Relaxed structures: CaNi on amorphous Al2O3

The learned potential PET-MAD made the oxide and the electrode by melting and quenching. DFT then relaxed the atoms toward forces of 0.1 eV/Å.

A periodic stack of oxide and electrode (Al58Ca23Ni22O87), relaxed in r2SCAN:
190
Lattice="10.5 0 0 0 10.5 0 0 0 26.0821" pbc="T T T"
Al 3.238 6.036 0.219
O 9.441 4.428 0.343
O 6.683 3.486 0.38
Al 0.75 0.645 0.559
O 4.435 1.438 0.609
Al 6.194 1.82 0.557
O 3.974 4.299 0.597
O 6.658 5.94 0.629
Al 3.884 10.207 0.811
Al 3.267 2.741 0.907
O 2.072 9.952 0.876
O 1.492 5.977 0.967
Al 1.385 7.927 1.074
Al 7.833 4.712 1.246
Al 6.031 7.578 1.191
O 10.055 8.184 1.242
Al 0.119 5.084 1.522
O 4.308 6.971 1.498
O 5.313 9.439 1.588
O 0.168 1.253 2.173
O 6.638 1.376 2.227
O 9.167 5.969 2.258
O 8.345 9.734 2.5
Al 8.832 7.893 2.617
Al 6.583 10.106 2.64
O 2.959 2.553 2.651
O 0.753 4.045 2.822
O 6.982 7.622 2.76
O 1.925 7.88 2.796
O 7.84 4.032 2.935
Al 3.503 7 3.112
Al 1.235 2.337 3.161
Al 9.464 0.394 3.25
O 3.173 5.308 3.388
Al 7.043 2.566 3.487
Al 3.814 3.699 3.811
Al 8.781 5.382 3.943
O 8.45 1.604 4.196
O 6.092 9.728 4.241
O 10.425 9.8 4.201
Al 1.497 5.025 4.296
O 9.41 7.41 4.271
Al 0.869 8.22 4.295
O 5.455 3.018 4.382
O 4.497 7.595 4.54
Al 6.351 7.699 4.48
O 1.235 1.6 4.75
O 10.208 4.814 4.948
O 7.288 5.899 4.888
O 1.509 6.655 5.035
O 2.543 3.751 5.102
O 2.071 9.24 5.194
Al 0.798 0.041 5.663
Al 3.534 8.524 5.854
Al 8.521 1.737 6.018
O 7.239 8.453 5.959
Al 6.255 10.027 5.956
Al 8.83 7.605 6.092
Al 2.156 2.339 6.178
Al 5.506 2.64 6.212
O 6.753 1.257 6.29
Al 7.445 4.948 6.449
O 8.622 3.491 6.501
O 9.794 0.705 6.556
O 10.403 8.202 6.61
O 4.599 9.778 6.577
O 3.933 2.062 6.708
Al 10.259 4.332 6.68
Al 1.24 7.055 6.789
O 1.936 0.642 7.01
O 6.02 4.118 7.032
O 8.5 6.164 7.156
O 2.865 7.582 7.191
O 0.944 3.122 7.255
O 0.574 5.644 7.605
Al 3.635 0.503 7.759
Ca 0.36 1.229 8.55
Ca 1.897 4.517 9.13
Ca 5.645 4.693 9.268
Ca 9.545 6.484 9.293
Ca 3.38 8.02 9.323
Ca 8.478 9.844 10.628
Ni 1.471 6.81 10.927
Ni 3.578 5.796 11.052
Ca 5.921 7.533 11.878
Ca 2.309 10.197 11.935
Ca 3.975 3.101 12.078
Ca 7.795 4.145 12.529
Ni 2.964 7.545 12.546
Ca 1.056 4.678 12.779
Ca 6.016 0.52 12.904
Ca 10.348 7.789 13.228
Ni 7.888 9.076 13.246
Ca 9.768 1.03 13.49
Ni 3.95 9.089 14.145
Ca 4.545 5.817 14.242
Ni 7.311 6.711 14.16
Ni 3.484 1.074 14.304
Ni 5.218 2.803 14.626
Ni 1.673 9.683 14.65
Ni 2.975 3.583 14.7
Ni 2.227 7.29 14.824
Ni 7.505 2.184 14.882
Ni 6.19 8.652 14.9
Ni 7.244 4.479 15.017
Ni 9.495 3.554 15.056
Ni 9.253 5.859 15.133
Ni 1.036 5.167 15.342
Ni 7.739 10.417 15.287
Ni 5.431 0.386 15.429
Ni 8.591 8.242 15.371
Ni 10.129 10.005 15.812
Ca 1.479 1.981 15.966
Ni 9.198 1.494 16.318
Ca 3.498 9.359 16.842
Ca 7.084 6.441 16.955
Ca 0.319 7.666 16.962
Ca 6.164 2.56 17.244
Ca 2.935 5.342 17.316
Ca 9.693 3.834 17.777
Ca 7.7 9.738 17.979
Al 0.174 0.416 18.3
O 1.646 9.801 18.516
O 3.971 8.326 18.867
O 0.534 2.13 18.984
O 6.98 7.532 19.046
O 9.564 9.873 19.27
O 2.519 4.986 19.429
O 6.133 2.91 19.584
Al 6.579 4.647 19.59
Al 0.982 5.936 19.664
Al 5.308 7.56 19.703
Al 2.553 8.958 19.741
O 5.067 5.718 19.86
O 9.848 6.995 20.018
Al 8.08 6.818 20.301
O 1.957 7.424 20.497
Al 9.766 8.721 20.526
Al 0.961 2.792 20.568
Al 3.725 4.562 20.636
O 7.391 0.609 20.928
O 5.563 8.832 20.944
O 2.678 2.949 20.999
O 0.424 4.533 21.042
Al 6.204 2.072 21.15
O 7.402 5.407 21.158
O 2.77 10.013 21.207
O 8.215 8.306 21.343
O 0.063 1.522 21.634
O 4.96 3.621 21.785
O 4.863 1.036 21.895
Al 8.77 1.36 21.922
O 0.196 9.266 21.875
Al 7.127 9.582 21.887
Al 4.457 9.702 22.034
O 7.662 2.789 22.078
O 3.433 5.57 22.146
Al 2.557 7.065 22.116
Al 1.356 0.108 22.292
Al 3.67 2.288 22.307
Al 7.525 4.463 22.674
Al 0.262 5.119 22.698
O 0.974 6.748 22.93
O 3.556 8.281 22.941
O 8.47 0.094 23.149
O 2.257 1.396 23.152
O 5.976 9.541 23.243
Al 4.507 4.75 23.339
O 9.106 4.916 23.393
Al 0.209 8.334 23.405
O 3.607 3.286 23.897
O 6.251 4.627 23.919
O 1.445 9.541 23.927
O 0.863 4.036 24.049
Al 1.999 2.696 24.319
O 9.241 2.328 24.541
O 9.495 7.972 24.511
Al 2.942 8.798 24.514
Al 8.577 0.808 24.745
Al 9.7 3.917 24.762
O 4.323 5.832 24.854
Al 6.103 9.639 24.96
O 4.323 9.624 25.269
O 6.899 0.706 25.448
Al 5.637 4.825 25.695
O 2.447 7.647 25.715
Al 9.024 8.74 25.937
O 9.698 10.469 25.887
O 1.782 2.128 26.037
O 7.152 8.559 26.014

A periodic stack of oxide and electrode (Al58Ca23Ni22O87), relaxed in r2SCAN:
190
Lattice="10.5 0 0 0 10.5 0 0 0 26.5974" pbc="T T T"
O 4.941 2.212 0.025
O 4.303 5.154 0.078
O 0.102 7.261 0.084
O 6.18 10.245 0.091
Al 6.121 8.551 0.244
O 7.144 3.929 0.37
Al 5.448 3.859 0.535
O 0.743 1.481 0.563
O 7.852 8.116 0.644
Al 0.951 3.246 0.682
Al 2.746 5.128 0.981
Al 6.014 1.114 1.068
O 0.793 9.417 1.16
O 4.784 8.133 1.259
Al 8.252 3.295 1.517
O 2.505 3.471 1.633
O 10.008 3.8 1.57
O 7.693 1.564 1.762
Al 0.678 7.712 1.832
O 1.962 6.378 1.924
Al 1.034 0.419 2.036
O 5.157 3.843 2.321
Al 7.997 7.636 2.342
O 9.562 6.829 2.441
O 5.007 1.201 2.541
Al 3.659 2.578 2.712
O 6.542 6.684 2.686
O 2.583 0.818 2.768
Al 9.76 5.095 2.877
Al 4.941 7.534 2.854
Al 8.357 0.438 2.996
O 8.072 4.391 2.966
O 10.151 0.554 3.145
Al 6.354 4.941 3.147
O 7.843 9.192 3.239
Al 4.055 0.031 3.469
O 4.038 6.203 3.552
O 1.203 7.97 3.672
Al 2.184 6.385 3.778
O 0.627 5.222 4.011
O 4.652 8.911 4.013
O 3.148 3.069 4.386
O 8.166 1.047 4.629
O 6.126 5.036 4.85
Al 10.092 0.617 4.994
O 4.112 0.725 5.084
Al 7.891 8.819 5.08
Al 0.534 8.555 5.237
O 7.866 7.138 5.31
Al 4.406 5.673 5.432
O 9.496 9.44 5.379
O 0.122 2.229 5.472
Al 1.72 2.995 5.534
O 2.609 6.132 5.489
O 1.279 10.197 5.484
Al 4.258 2.484 5.801
Al 7.57 5.508 5.842
Al 0.411 5.557 5.79
Al 4.989 8.861 5.887
O 9.228 4.754 6
O 6.607 9.752 5.969
Al 7.188 1.057 6.122
Al 2.778 0.237 6.202
O 0.459 7.231 6.377
O 4.945 7.152 6.364
O 5.866 2.167 6.533
O 4.373 4.169 6.51
O 1.228 4.254 6.626
O 2.681 1.95 6.707
Al 9.645 3.041 6.901
O 3.668 9.444 6.961
O 8.462 1.643 7.169
O 6.973 5.003 7.415
Ca 2.645 7.289 7.537
Al 5.732 3.703 7.752
Ca 1.958 3.451 8.615
Ca 5.805 6.567 8.632
Ca 9.136 5.362 8.903
Ca 8.374 2.075 9.525
Ca 4.597 10.415 9.541
Ca 8.558 8.924 9.633
Ni 4.569 3.884 9.798
Ni 6.856 4.215 10.333
Ni 4.012 7.549 10.316
Ni 2.989 5.447 10.43
Ni 6.174 8.421 10.809
Ni 5.729 2.179 10.876
Ni 7.651 6.568 11.001
Ni 0.8 5.048 11.255
Ca 1.474 7.938 11.334
Ni 8.944 4.654 11.462
Ni 6.896 0.136 11.588
Ca 2.833 2.527 11.987
Ca 5.224 5.622 12.057
Ni 9.643 6.763 12.143
Ni 8.156 8.612 12.247
Ca 10.055 0.364 12.322
Ni 2.558 5.584 12.847
Ca 4.511 8.999 12.892
Ni 5.268 1.29 12.979
Ca 7.44 2.984 13.002
Ni 10.151 8.376 13.72
Ni 1.676 9.689 13.829
Ca 0.184 4.799 14.017
Ni 1.821 7.392 14.148
Ni 3.554 0.609 14.41
Ni 4.065 6.692 14.546
Ca 7.573 6.824 14.456
Ca 7.421 10.253 14.555
Ca 4.011 3.543 15.02
Ni 3.251 8.847 15.387
Ca 1.018 0.983 15.621
Ni 2.245 5.58 15.616
Ni 5.568 8.415 15.681
Ca 0.825 7.746 16.8
Ca 4.636 0.168 16.985
Ca 4.508 6.543 17.201
Ca 0.514 4.318 18.058
Ca 7.551 8.71 18.069
O 4.115 7.444 19.309
O 1.4 7.802 19.334
O 5.813 10.046 19.319
O 9.432 3.014 19.43
O 2.174 4.979 19.586
Al 2.632 6.644 19.826
O 6.425 2.588 19.927
Al 7.955 3.621 20.04
Al 9.263 6.608 19.953
Al 4.584 8.964 20.042
O 1.391 2.228 20.087
O 7.808 5.431 20.068
O 3.06 10.041 20.128
O 8.604 8.309 20.181
O 0.16 10.451 20.24
Al 6.608 0.812 20.299
Al 1.432 9.235 20.267
Al 10.154 1.744 20.44
O 8.336 0.722 20.529
O 3.75 2.561 20.574
Al 2.289 3.66 20.658
Al 2.679 1.149 20.765
Al 9.16 9.731 21.001
Al 5.229 3.349 21.054
O 5.255 5.088 21.161
Al 6.911 5.379 21.607
O 9.963 6.411 21.727
O 2.64 6.695 21.663
O 5.016 8.45 21.707
O 5.85 0.584 21.904
O 7.674 3.688 21.855
O 1.147 8.776 21.978
O 10.233 2.347 22.187
Al 1.008 7.044 22.317
O 2.028 0.819 22.38
O 2.209 3.745 22.439
Al 4.07 7.152 22.605
O 9.488 9.964 22.756
O 5.127 3.115 22.882
O 7.433 6.353 22.908
Al 8.828 3.009 23.069
Al 5.275 9.693 23.088
Al 0.779 10.137 23.159
Al 6.061 1.692 23.311
Al 1.371 2.276 23.288
Al 3.646 3.933 23.534
Al 9.332 6.016 23.48
O 7.796 1.611 23.772
O 4.103 5.701 23.823
O 6.961 9.289 23.765
O 0.664 6.417 23.926
O 3.958 8.57 23.851
O 9.3 4.363 23.994
Al 7.114 7.547 24.136
Al 8.412 10.407 24.106
O 4.966 0.646 24.211
O 0.526 1.131 24.375
O 2.911 2.65 24.567
O 8.76 7.33 24.691
O 1.153 9.204 24.655
Al 2.802 8.93 25.17
Al 3.86 1.362 25.408
Al 4.364 6.439 25.448
O 5.886 7.364 25.438
Al 1.144 6.363 25.595
O 9.332 9.964 25.606
O 2.769 7.21 25.769
O 2.831 0.033 25.933
Al 0.695 0.115 25.869
Al 9.25 8.242 26.112
O 1.459 4.758 26.343

A periodic stack of oxide and electrode (Al58Ca23Ni22O87), relaxed in r2SCAN:
190
Lattice="10.5 0 0 0 10.5 0 0 0 26.7242" pbc="T T T"
O 7.48 9.617 0.034
Al 3.166 1.235 0.135
O 4.006 2.777 0.053
O 5.129 7.532 0.296
Al 1.565 5.523 0.448
Al 8.75 5.329 0.453
O 4.506 10.449 0.514
Al 3.888 8.798 0.625
O 8.19 3.617 0.694
Al 5.557 3.194 0.752
Al 9.202 9.676 0.849
Al 6.22 0.006 0.907
O 9.247 0.909 0.977
O 6.546 1.729 0.969
O 10.386 5.118 1.03
O 7.64 6.452 1.025
O 1.671 7.184 1.204
Al 0.649 1.1 1.419
Al 6.006 6.406 1.468
O 0.551 9.758 1.595
Al 8.212 2.137 1.729
O 5.167 4.779 1.658
O 2.45 1.366 2.035
O 2.035 4.579 2.034
O 8.912 8.681 2.27
O 10.417 2.463 2.398
O 3.491 8.881 2.381
Al 0.346 4.192 2.526
O 6.233 9.709 2.545
Al 3.662 4.755 2.671
Al 2.335 7.591 2.806
O 6.234 7.089 3.133
Al 7.414 8.459 3.156
Al 10.366 9.22 3.199
O 7.601 2.048 3.356
O 3.559 6.396 3.377
Al 4.665 9.742 3.481
Al 3.034 1.956 3.615
O 3.939 3.544 3.912
O 10.047 0.228 4.032
O 4.561 0.965 3.957
O 1.038 8.047 3.953
O 10.035 4.16 4.096
Al 10.268 2.116 4.213
Al 4.959 6.942 4.378
Al 6.329 1.623 4.491
O 1.569 2.453 4.611
O 8.286 8.759 4.647
O 4.739 8.615 4.843
Al 8.676 0.062 5.304
O 6.902 0.289 5.455
O 1.471 5.586 5.478
O 5.295 5.596 5.474
O 9.205 1.815 5.636
Al 4.613 3.911 5.622
Al 0.916 7.24 5.645
Al 9.731 4.932 5.676
O 6.027 2.837 5.789
O 9.694 6.72 5.82
Al 1.742 3.873 5.867
O 8.048 4.663 6.179
Al 8.58 8.018 6.262
O 3.258 3.594 6.612
Al 6.687 5.753 6.649
O 6.981 7.453 6.701
O 0.17 3.748 6.754
Ca 5.704 9.406 6.796
O 9.159 9.626 6.788
O 1.048 8.289 7.032
Al 7.222 3.321 7.116
Al 9.901 2.186 7.206
O 0.531 0.944 7.628
O 6.209 4.586 7.883
Al 0.142 9.661 7.924
O 8.408 2.482 8.156
Ca 2.217 1.316 9.101
Ca 0.842 7.034 9.065
Ca 8.085 0.426 9.832
Ca 6.041 5.461 9.984
Ni 9.366 8.558 9.982
Ni 0.677 9.918 10.335
Ca 9.22 3.597 10.364
Ni 8.722 6.472 10.356
Ca 2.503 4.582 11.056
Ca 3.225 8.83 11.109
Ni 0.472 1.435 11.441
Ni 0.018 5.942 11.696
Ni 0.521 8.18 11.865
Ca 5.18 2.107 12.044
Ni 9.459 9.939 12.019
Ca 6.901 7.808 12.182
Ni 8.312 5.35 12.323
Ni 4.179 6.381 12.431
Ni 2.402 2.244 12.496
Ni 8.899 1.622 12.565
Ni 5.931 4.751 12.755
Ni 1.923 6.615 12.928
Ni 7.745 3.374 13.478
Ca 0.294 3.781 13.505
Ni 3.655 4.186 13.457
Ca 0.876 0.244 13.957
Ca 9.711 7.47 14.234
Ca 7.264 10.48 14.274
Ni 7.31 5.825 14.364
Ni 5.076 6.07 14.546
Ca 3.784 8.533 14.653
Ni 2.782 2.385 14.835
Ni 8.903 1.991 15.001
Ca 5.554 3.197 15.33
Ni 6.483 7.873 15.334
Ca 2.654 5.291 15.82
Ni 3.69 0.619 16.04
Ca 8.659 4.542 16.237
Ni 5.478 9.681 16.547
Ca 0.726 2.117 17.03
Ca 7.834 0.455 17.595
Ca 6.38 6.677 17.766
Ca 2.259 9.368 18.218
O 8.553 5.741 18.256
Ca 4.251 1.781 18.474
Al 9.576 4.187 18.978
Al 9.474 6.891 19.211
O 0.193 8.176 19.258
O 3.232 3.584 19.621
O 2.356 0.885 19.683
O 0.131 2.517 19.75
O 0.024 5.506 19.821
O 8.426 0.456 19.914
O 8.087 7.765 20.093
O 5.944 5.796 20.169
O 8.268 3.63 20.324
Al 1.925 2.537 20.379
Al 4.347 4.77 20.353
Al 9.099 1.992 20.505
O 2.454 8.872 20.837
Al 8.387 9.428 20.787
Al 0.751 8.405 20.884
Al 1.385 5.464 20.952
O 3.141 5.991 20.961
Al 3.363 0.188 21.063
Al 6.956 4.575 21.097
Al 6.647 7.305 21.283
O 5.429 3.663 21.477
O 1.373 3.828 21.572
O 9.98 9.362 21.676
O 2.986 1.985 21.936
O 0.871 6.913 21.888
Al 3.325 7.605 21.862
O 5.056 7.874 21.856
O 7.115 9.1 21.974
O 9.075 1.873 22.298
O 7.383 5.923 22.305
Al 4.774 2.245 22.488
Al 5.498 9.574 22.702
O 3.747 10.057 22.706
O 6.128 1.071 23.086
Al 2.271 3.424 23.085
O 9.744 4.918 23.317
Al 9.8 3.137 23.423
Al 10.013 9.252 23.437
Al 7.86 1.142 23.483
O 1.974 5.167 23.594
Al 0.488 6.234 23.595
O 2.821 7.73 23.611
O 3.939 3.278 23.832
O 9.629 7.501 23.772
O 0.906 2.507 23.93
Al 8.337 6.157 23.857
O 0.941 9.975 24.113
O 8.556 10.084 24.12
Al 3.246 9.45 24.354
O 8.431 2.513 24.536
O 5.09 8.966 24.484
O 4.629 5.957 24.722
Al 2.835 6.261 24.706
Al 1.401 1.024 24.814
O 7.256 7.403 24.775
O 3.11 0.652 25.067
Al 5.532 7.394 25.174
Al 8.175 8.796 25.344
Al 4.279 4.121 25.376
O 8.44 5.176 25.419
O 1.075 6.653 25.457
Al 7.704 3.596 25.674
O 6.007 3.843 25.853
O 2.878 5.041 26.122
O 2.659 8.766 26.083
O 9.8 8.678 26.22
O 1.298 1.391 26.539
Al 1.017 8.162 26.485
